Relaxed crystal structures

LaCoSiN (P4/nmm), relaxed in r2SCAN:
{"group": "P4/nmm", "origin": 2, "cell": {"a": 3.829, "c": 8.21}, "sites": [["La", "2c", 0.25, 0.25, 0.3355], ["Co", "2a", 0.75, 0.25, 0], ["Si", "2c", 0.25, 0.25, 0.8565], ["N", "2c", 0.25, 0.25, 0.6396]]}

LaCoSiN (P4/nmm), relaxed in r2SCAN:
{"group": "P4/nmm", "origin": 2, "cell": {"a": 4.098, "c": 8.482}, "sites": [["La", "2c", 0.25, 0.25, 0.3583], ["Co", "2a", 0.75, 0.25, 0], ["Si", "2c", 0.25, 0.25, 0.8963], ["N", "2b", 0.75, 0.25, 0.5]]}
